Crystal record: BaPbMgF6 (Cmcm)

BaPbMgF6 was modelled from Ba2MgF6 (I4/mmm; itself a constructed crystal) by replacing 50% of the Ba by Pb in an ordered pattern.

Method
VASP relaxed the cell in HSE06, with PBE PAW potentials (F, Mg, Ba_sv_GW, Pb_d), a 520 eV cutoff, Gaussian smearing of 0.02 eV, 25% exact exchange screened at 0.2 1/Å, and energies, forces and stresses corrected to twice the k-points along each axis by r2SCAN's change. A copy was also relaxed with r2SCAN (VASP), the machine-learned potential SevenNet-0 and PBEsol (Quantum ESPRESSO).

Computing times, on virtual CPUs of a shared Intel Xeon server
Method | k-points | One run
HSE06 (VASP) | 2×2×2 | not given
PBEsol (Quantum ESPRESSO) | 4×4×4 | 2.9 min on 8 CPUs
r2SCAN (VASP) | 4×4×4 | not given
TPSSh (VASP) | 2×2×2 | not given
SevenNet-0 | n/a | under 1 s on 1 CPU
One run is the wall time to compute the 18-atom cell from scratch, at fixed geometry with those k-points, plus any analysis of its bands, orbitals and charges, which differs between methods. Semilocal runs correct the energies, forces and stresses of HSE06 (VASP) for a coarse k-mesh, and a single run's time leaves them out.

A machine-learned potential finds that this structure, once disturbed, distorts and gains at least 5 meV per atom. Spin-orbit coupling is left out of the properties listed below, though the crystal holds Pb. The HSE06 k-mesh is coarse, which can put its gap about 0.1 eV off.

Structure
The crystal is orthorhombic, Cmcm (No. 63), with a = 5.620 Å, b = 16.487 Å, c = 5.616 Å. Its sites are F 8d (1/4, 1/4, 0), 8e (0.259, 0, 0), 4c (0, 0.6316, 1/4), 4c (0, 0.1311, 3/4); Mg 4c (0, 0.2499, 3/4); Pb 4c (0, 0.4158, 1/4); Ba 4c (0, 0.1103, 1/4). Mg has 6 F at 1.96 to 1.99 Å; Pb has 4 F at 2.39 Å.

Properties
Band gap (eV): HSE06 gives 6.58, r2SCAN gives 5.74, PBEsol gives 5.04
Formation energy (eV/atom): HSE06 gives −3.393, r2SCAN gives −3.577, SevenNet-0 gives −3.237, PBEsol gives −3.261
Volume per atom (Å³): HSE06 gives 14.45, r2SCAN gives 14.13, SevenNet-0 gives 15.02, PBEsol gives 14.13
Harmonic-mean electron mass (m_e): r2SCAN gives 0.807
Harmonic-mean hole mass (m_e): r2SCAN gives 2.01

In HSE06 the gap is indirect.

Stability
At 0 K, SevenNet-0 finds it unstable, with imaginary vibration at the zone centre (down to 78i cm⁻¹).